Relaxed surfaces of NiBi2Pb2 (P4bm)

Miller indices refer to the conventional cell with roughly a = 6.5 Å, c = 6.0 Å. A slab's termination, or an adsorbate's site, needn't be the most stable one. Unless it was free, the lattice is the bulk crystal's, which may come from another functional.

A (001) slab (12 Bi, 6 Ni and 12 Pb atoms), relaxed in r2SCAN with the first 10 atoms held:
30
Lattice="6.6097 0 0 0 6.6097 0 0 0 29.7927" pbc="T T F"
Pb 4.579 1.274 13.4
Pb 1.274 2.031 13.4
Pb 5.335 4.579 13.4
Pb 2.031 5.335 13.4
Ni 0 0 15.054
Ni 3.305 3.305 15.054
Bi 2.164 1.14 16.393
Bi 5.469 2.164 16.393
Bi 1.14 4.445 16.393
Bi 4.445 5.469 16.393
Pb 1.857 1.448 7.045
Pb 5.162 1.857 7.045
Pb 1.448 4.753 7.045
Pb 4.753 5.162 7.045
Ni 0 0 8.815
Ni 3.305 3.305 8.815
Bi 2.154 1.15 10.156
Bi 5.459 2.154 10.156
Bi 1.15 4.455 10.156
Bi 4.455 5.459 10.156
Pb 4.592 1.287 19.595
Pb 1.287 2.018 19.595
Pb 5.323 4.592 19.595
Pb 2.018 5.323 19.595
Ni 0 0 21.21
Ni 3.305 3.305 21.21
Bi 2.173 1.132 22.544
Bi 5.477 2.173 22.544
Bi 1.132 4.437 22.544
Bi 4.437 5.477 22.544
